Relaxed crystal structures

InGa5N4 (R-3m), relaxed in r2SCAN:
{"group": "R-3m", "cell": {"a": 3.163, "c": 48.284}, "sites": [["In", "3a", 0, 0, 0], ["Ga", "3b", 0, 0, 0.5], ["Ga", "6c", 0, 0, 0.2739], ["Ga", "6c", 0, 0, 0.4475], ["N", "6c", 0, 0, 0.0468], ["N", "6c", 0, 0, 0.2332]]}

InGa5N4 (R3m), relaxed in r2SCAN:
{"group": "R3m", "cell": {"a": 3.215, "c": 45.354}, "sites": [["N", "3a", 0, 0, 0], ["Ga", "3a", 0, 0, 0.3471], ["N", "3a", 0, 0, 0.3902], ["Ga", "3a", 0, 0, 0.0708], ["N", "3a", 0, 0, 0.1139], ["Ga", "3a", 0, 0, 0.4611], ["N", "3a", 0, 0, 0.5044], ["Ga", "3a", 0, 0, 0.1853], ["In", "3a", 0, 0, 0.2447], ["Ga", "3a", 0, 0, 0.9567]]}

InGa5N4 (P3m1), relaxed in r2SCAN:
{"group": "P3m1", "cell": {"a": 3.192, "c": 122.157}, "sites": [["N", "1a", 0, 0, 0], ["Ga", "1b", "1/3", "2/3", 0.0052], ["N", "1b", "1/3", "2/3", 0.0212], ["Ga", "1a", 0, 0, 0.0264], ["N", "1a", 0, 0, 0.0424], ["Ga", "1b", "1/3", "2/3", 0.0476], ["N", "1b", "1/3", "2/3", 0.0636], ["Ga", "1a", 0, 0, 0.0688], ["N", "1a", 0, 0, 0.0847], ["Ga", "1b", "1/3", "2/3", 0.09], ["N", "1b", "1/3", "2/3", 0.1059], ["Ga", "1a", 0, 0, 0.1111], ["N", "1a", 0, 0, 0.1271], ["Ga", "1b", "1/3", "2/3", 0.1323], ["N", "1b", "1/3", "2/3", 0.1483], ["Ga", "1a", 0, 0, 0.1535], ["N", "1a", 0, 0, 0.1695], ["Ga", "1b", "1/3", "2/3", 0.1747], ["N", "1b", "1/3", "2/3", 0.1907], ["Ga", "1a", 0, 0, 0.1959], ["N", "1a", 0, 0, 0.2119], ["Ga", "1b", "1/3", "2/3", 0.2171], ["N", "1b", "1/3", "2/3", 0.2331], ["Ga", "1a", 0, 0, 0.2383], ["N", "1a", 0, 0, 0.2543], ["Ga", "1b", "1/3", "2/3", 0.2595], ["N", "1b", "1/3", "2/3", 0.2755], ["Ga", "1a", 0, 0, 0.2807], ["N", "1a", 0, 0, 0.2967], ["Ga", "1b", "1/3", "2/3", 0.3019], ["N", "1b", "1/3", "2/3", 0.3178], ["Ga", "1a", 0, 0, 0.323], ["N", "1a", 0, 0, 0.339], ["Ga", "1b", "1/3", "2/3", 0.3442], ["N", "1b", "1/3", "2/3", 0.3602], ["Ga", "1a", 0, 0, 0.3654], ["N", "1a", 0, 0, 0.3814], ["Ga", "1b", "1/3", "2/3", 0.3866], ["N", "1b", "1/3", "2/3", 0.4026], ["Ga", "1a", 0, 0, 0.4078], ["N", "1a", 0, 0, 0.4238], ["Ga", "1b", "1/3", "2/3", 0.429], ["N", "1b", "1/3", "2/3", 0.445], ["Ga", "1a", 0, 0, 0.4502], ["N", "1a", 0, 0, 0.4662], ["Ga", "1b", "1/3", "2/3", 0.4714], ["N", "1b", "1/3", "2/3", 0.4874], ["Ga", "1a", 0, 0, 0.4926], ["N", "1a", 0, 0, 0.5086], ["Ga", "1b", "1/3", "2/3", 0.5138], ["N", "1b", "1/3", "2/3", 0.5297], ["Ga", "1a", 0, 0, 0.535], ["N", "1a", 0, 0, 0.5509], ["Ga", "1b", "1/3", "2/3", 0.5561], ["N", "1b", "1/3", "2/3", 0.5721], ["Ga", "1a", 0, 0, 0.5773], ["N", "1a", 0, 0, 0.5933], ["Ga", "1b", "1/3", "2/3", 0.5985], ["N", "1b", "1/3", "2/3", 0.6145], ["Ga", "1a", 0, 0, 0.6197], ["N", "1a", 0, 0, 0.6357], ["Ga", "1b", "1/3", "2/3", 0.6409], ["N", "1b", "1/3", "2/3", 0.6569], ["Ga", "1a", 0, 0, 0.6624], ["In", "1a", 0, 0, 0.6846], ["In", "1b", "1/3", "2/3", 0.7069], ["In", "1c", "2/3", "1/3", 0.731], ["In", "1a", 0, 0, 0.7545], ["In", "1b", "1/3", "2/3", 0.778], ["In", "1c", "2/3", "1/3", 0.8016], ["In", "1a", 0, 0, 0.8252], ["In", "1b", "1/3", "2/3", 0.8488], ["Ga", "1c", "2/3", "1/3", 0.8689], ["Ga", "1a", 0, 0, 0.8855], ["Ga", "1b", "1/3", "2/3", 0.9021], ["Ga", "1c", "2/3", "1/3", 0.9187], ["Ga", "1a", 0, 0, 0.9353], ["Ga", "1b", "1/3", "2/3", 0.9518], ["Ga", "1c", "2/3", "1/3", 0.9684], ["Ga", "1a", 0, 0, 0.9839]]}

InGa5N4 (Cm), relaxed in r2SCAN:
{"group": "Cm", "cell": {"a": 5.596, "b": 8.954, "c": 5.531, "beta": 86.21}, "sites": [["In", "2a", 0.37, 0, 0.02], ["Ga", "4b", 0.285, 0.3331, 0.1323], ["Ga", "2a", 0.601, 0, 0.5919], ["Ga", "4b", 0.5971, 0.3533, 0.61], ["N", "4b", 0.2778, 0.3188, 0.4813], ["N", "4b", 0.602, 0.3227, 0.9752]]}

InGa5N4 (P-4m2), relaxed in r2SCAN:
{"group": "P-4m2", "cell": {"a": 3.168, "c": 13.461}, "sites": [["Ga", "1a", 0, 0, 0], ["N", "2g", 0, 0.5, 0.0838], ["Ga", "2f", 0.5, 0.5, 0.1677], ["N", "2g", 0, 0.5, 0.7485], ["Ga", "2e", 0, 0, 0.3411], ["In", "1c", 0.5, 0.5, 0.5]]}

InGa5N4 (Cmc21), relaxed in r2SCAN:
{"group": "Cmc2_1", "cell": {"a": 3.208, "b": 31.977, "c": 5.305}, "sites": [["Ga", "4a", 0, 0.0285, 0.0014], ["N", "4a", 0, 0.029, 0.3751], ["Ga", "4a", 0, 0.5569, 0.5025], ["N", "4a", 0, 0.5565, 0.875], ["Ga", "4a", 0, 0.6141, 0.0014], ["N", "4a", 0, 0.6146, 0.372], ["Ga", "4a", 0, 0.1423, 0.5], ["N", "4a", 0, 0.1406, 0.8702], ["Ga", "4a", 0, 0.2014, 0.9283], ["In", "4a", 0, 0.2269, 0.4131]]}

InGa5N4 (Cm), relaxed in r2SCAN:
{"group": "Cm", "cell": {"a": 5.523, "b": 3.187, "c": 123.45, "beta": 88.93}, "sites": [["N", "2a", 0, 0, 0], ["Ga", "2a", 0.3311, 0, 0.0051], ["N", "2a", 0.3244, 0, 0.021], ["Ga", "2a", -0.011, 0, 0.0261], ["N", "2a", -0.0176, 0, 0.0419], ["Ga", "2a", 0.3135, 0, 0.0471], ["N", "2a", 0.3067, 0, 0.0629], ["Ga", "2a", -0.0287, 0, 0.0681], ["N", "2a", -0.0354, 0, 0.0839], ["Ga", "2a", 0.2957, 0, 0.0891], ["N", "2a", 0.289, 0, 0.1049], ["Ga", "2a", -0.0465, 0, 0.1101], ["N", "2a", -0.0532, 0, 0.1259], ["Ga", "2a", 0.2779, 0, 0.1311], ["N", "2a", 0.2712, 0, 0.1469], ["Ga", "2a", -0.0643, 0, 0.1521], ["N", "2a", -0.071, 0, 0.1679], ["Ga", "2a", 0.2601, 0, 0.173], ["N", "2a", 0.2534, 0, 0.1889], ["Ga", "2a", -0.082, 0, 0.194], ["N", "2a", -0.0887, 0, 0.2098], ["Ga", "2a", 0.2424, 0, 0.215], ["N", "2a", 0.2357, 0, 0.2308], ["Ga", "2a", -0.0998, 0, 0.236], ["N", "2a", -0.1065, 0, 0.2518], ["Ga", "2a", 0.2246, 0, 0.257], ["N", "2a", 0.2178, 0, 0.2728], ["Ga", "2a", -0.1176, 0, 0.278], ["N", "2a", -0.1243, 0, 0.2938], ["Ga", "2a", 0.2068, 0, 0.299], ["N", "2a", 0.2001, 0, 0.3148], ["Ga", "2a", -0.1354, 0, 0.32], ["N", "2a", -0.1421, 0, 0.3358], ["Ga", "2a", 0.189, 0, 0.3409], ["N", "2a", 0.1823, 0, 0.3568], ["Ga", "2a", -0.1531, 0, 0.3619], ["N", "2a", -0.1598, 0, 0.3777], ["Ga", "2a", 0.1713, 0, 0.3829], ["N", "2a", 0.1645, 0, 0.3987], ["Ga", "2a", -0.1709, 0, 0.4039], ["N", "2a", -0.1777, 0, 0.4197], ["Ga", "2a", 0.1534, 0, 0.4249], ["N", "2a", 0.1467, 0, 0.4407], ["Ga", "2a", -0.1888, 0, 0.4459], ["N", "2a", -0.1953, 0, 0.4617], ["Ga", "2a", 0.1358, 0, 0.4669], ["N", "2a", 0.1293, 0, 0.4827], ["Ga", "2a", -0.2061, 0, 0.4879], ["N", "2a", -0.2125, 0, 0.5037], ["Ga", "2a", 0.1187, 0, 0.5088], ["N", "2a", 0.1122, 0, 0.5247], ["Ga", "2a", -0.2233, 0, 0.5298], ["N", "2a", -0.2298, 0, 0.5456], ["Ga", "2a", 0.1013, 0, 0.5508], ["N", "2a", 0.0949, 0, 0.5666], ["Ga", "2a", -0.2405, 0, 0.5718], ["N", "2a", -0.2469, 0, 0.5876], ["Ga", "2a", 0.0842, 0, 0.5928], ["N", "2a", 0.0778, 0, 0.6086], ["Ga", "2a", -0.2576, 0, 0.6138], ["N", "2a", -0.264, 0, 0.6296], ["Ga", "2a", 0.0671, 0, 0.6348], ["N", "2a", 0.0607, 0, 0.6506], ["Ga", "2a", -0.2749, 0, 0.656], ["Ga", "2a", -0.2783, 0, 0.6763], ["Ga", "2a", 0.5513, -0.5, 0.6917], ["Ga", "2a", 0.8912, -0.5, 0.7079], ["Ga", "2a", 0.2113, -0.5, 0.724], ["In", "2a", 0.1721, 0, 0.7442], ["In", "2a", 1.1372, 0, 0.7691], ["In", "2a", 0.022, 0, 0.7934], ["In", "2a", 0.3778, -0.5, 0.8176], ["In", "2a", 0.7438, 0, 0.8419], ["In", "2a", 0.1116, -0.5, 0.8661], ["In", "2a", 0.5394, 0, 0.8909], ["In", "2a", 1.0348, 0, 0.9141], ["Ga", "2a", 0.0249, 0, 0.9369], ["Ga", "2a", 0.3508, 0, 0.953], ["Ga", "2a", 0.6799, 0, 0.9691], ["Ga", "2a", 0.0068, 0, 0.9841]]}

InGa5N4 (P3m1), relaxed in r2SCAN:
{"group": "P3m1", "cell": {"a": 3.18, "c": 124.954}, "sites": [["In", "1a", 0, 0, 0], ["In", "1a", 0, 0, 0.0243], ["In", "1a", 0, 0, 0.0484], ["In", "1a", 0, 0, 0.1916], ["In", "1a", 0, 0, 0.2163], ["In", "1b", "1/3", "2/3", 0.1069], ["In", "1b", "1/3", "2/3", 0.1312], ["In", "1c", "2/3", "1/3", 0.2389], ["Ga", "1a", 0, 0, 0.1695], ["Ga", "1a", 0, 0, 0.9771], ["Ga", "1b", "1/3", "2/3", 0.0846], ["Ga", "1b", "1/3", "2/3", 0.1533], ["Ga", "1b", "1/3", "2/3", 0.2766], ["Ga", "1b", "1/3", "2/3", 0.2967], ["Ga", "1b", "1/3", "2/3", 0.3384], ["Ga", "1b", "1/3", "2/3", 0.3799], ["Ga", "1b", "1/3", "2/3", 0.4215], ["Ga", "1b", "1/3", "2/3", 0.463], ["Ga", "1b", "1/3", "2/3", 0.5045], ["Ga", "1b", "1/3", "2/3", 0.546], ["Ga", "1b", "1/3", "2/3", 0.5875], ["Ga", "1b", "1/3", "2/3", 0.629], ["Ga", "1b", "1/3", "2/3", 0.6705], ["Ga", "1b", "1/3", "2/3", 0.712], ["Ga", "1b", "1/3", "2/3", 0.7535], ["Ga", "1b", "1/3", "2/3", 0.7951], ["Ga", "1b", "1/3", "2/3", 0.8366], ["Ga", "1b", "1/3", "2/3", 0.8781], ["Ga", "1b", "1/3", "2/3", 0.9196], ["Ga", "1b", "1/3", "2/3", 0.9612], ["Ga", "1c", "2/3", "1/3", 0.068], ["Ga", "1c", "2/3", "1/3", 0.2609], ["Ga", "1c", "2/3", "1/3", 0.3177], ["Ga", "1c", "2/3", "1/3", 0.3592], ["Ga", "1c", "2/3", "1/3", 0.4007], ["Ga", "1c", "2/3", "1/3", 0.4422], ["Ga", "1c", "2/3", "1/3", 0.4837], ["Ga", "1c", "2/3", "1/3", 0.5252], ["Ga", "1c", "2/3", "1/3", 0.5667], ["Ga", "1c", "2/3", "1/3", 0.6083], ["Ga", "1c", "2/3", "1/3", 0.6498], ["Ga", "1c", "2/3", "1/3", 0.6913], ["Ga", "1c", "2/3", "1/3", 0.7328], ["Ga", "1c", "2/3", "1/3", 0.7743], ["Ga", "1c", "2/3", "1/3", 0.8158], ["Ga", "1c", "2/3", "1/3", 0.8573], ["Ga", "1c", "2/3", "1/3", 0.8988], ["Ga", "1c", "2/3", "1/3", 0.9404], ["N", "1b", "1/3", "2/3", 0.3228], ["N", "1b", "1/3", "2/3", 0.3643], ["N", "1b", "1/3", "2/3", 0.4058], ["N", "1b", "1/3", "2/3", 0.4474], ["N", "1b", "1/3", "2/3", 0.4889], ["N", "1b", "1/3", "2/3", 0.5304], ["N", "1b", "1/3", "2/3", 0.5719], ["N", "1b", "1/3", "2/3", 0.6134], ["N", "1b", "1/3", "2/3", 0.6549], ["N", "1b", "1/3", "2/3", 0.6964], ["N", "1b", "1/3", "2/3", 0.7379], ["N", "1b", "1/3", "2/3", 0.7794], ["N", "1b", "1/3", "2/3", 0.821], ["N", "1b", "1/3", "2/3", 0.8625], ["N", "1b", "1/3", "2/3", 0.904], ["N", "1b", "1/3", "2/3", 0.9454], ["N", "1c", "2/3", "1/3", 0.3021], ["N", "1c", "2/3", "1/3", 0.3436], ["N", "1c", "2/3", "1/3", 0.3851], ["N", "1c", "2/3", "1/3", 0.4266], ["N", "1c", "2/3", "1/3", 0.4681], ["N", "1c", "2/3", "1/3", 0.5096], ["N", "1c", "2/3", "1/3", 0.5511], ["N", "1c", "2/3", "1/3", 0.5926], ["N", "1c", "2/3", "1/3", 0.6342], ["N", "1c", "2/3", "1/3", 0.6757], ["N", "1c", "2/3", "1/3", 0.7172], ["N", "1c", "2/3", "1/3", 0.7587], ["N", "1c", "2/3", "1/3", 0.8002], ["N", "1c", "2/3", "1/3", 0.8417], ["N", "1c", "2/3", "1/3", 0.8832], ["N", "1c", "2/3", "1/3", 0.9247]]}

InGa5N4 (C2/m), relaxed in r2SCAN:
{"group": "C2/m", "cell": {"a": 5.499, "b": 3.176, "c": 63.162, "beta": 90.37}, "sites": [["In", "4i", 0.1436, 0, 0.0711], ["In", "4i", 0.1612, 0, 0.022], ["Ga", "4i", 0.1392, 0, 0.1155], ["Ga", "4i", 0.1444, 0, 0.198], ["Ga", "4i", 0.1505, 0, 0.2802], ["Ga", "4i", 0.1565, 0, 0.3625], ["Ga", "4i", 0.1626, 0, 0.4451], ["Ga", "4i", 0.1656, 0, 0.4846], ["Ga", "4i", 0.1738, 0, 0.5964], ["Ga", "4i", 0.1798, 0, 0.6786], ["Ga", "4i", 0.1859, 0, 0.7609], ["Ga", "4i", 0.192, 0, 0.8431], ["N", "4i", 0.1406, 0, 0.1467], ["N", "4i", 0.1467, 0, 0.2288], ["N", "4i", 0.1527, 0, 0.311], ["N", "4i", 0.1588, 0, 0.3933], ["N", "4i", 0.1715, 0, 0.5656], ["N", "4i", 0.1776, 0, 0.6478], ["N", "4i", 0.1837, 0, 0.7301], ["N", "4i", 0.1897, 0, 0.8123]]}

In2Ga11N8 (R3m), no spin, relaxed in r2SCAN:
{"group": "R3m", "cell": {"a": 3.174, "c": 101.485}, "sites": [["N", "3a", 0, 0, 0], ["Ga", "3a", 0, 0, 0.3396], ["N", "3a", 0, 0, 0.3588], ["Ga", "3a", 0, 0, 0.0319], ["N", "3a", 0, 0, 0.0511], ["Ga", "3a", 0, 0, 0.3908], ["N", "3a", 0, 0, 0.41], ["Ga", "3a", 0, 0, 0.083], ["N", "3a", 0, 0, 0.1022], ["Ga", "3a", 0, 0, 0.442], ["N", "3a", 0, 0, 0.4612], ["Ga", "3a", 0, 0, 0.1342], ["N", "3a", 0, 0, 0.1534], ["Ga", "3a", 0, 0, 0.4931], ["N", "3a", 0, 0, 0.5123], ["Ga", "3a", 0, 0, 0.1856], ["Ga", "3a", 0, 0, 0.2103], ["Ga", "3a", 0, 0, 0.8961], ["In", "3a", 0, 0, 0.9227], ["In", "3a", 0, 0, 0.9528], ["Ga", "3a", 0, 0, 0.9806]]}
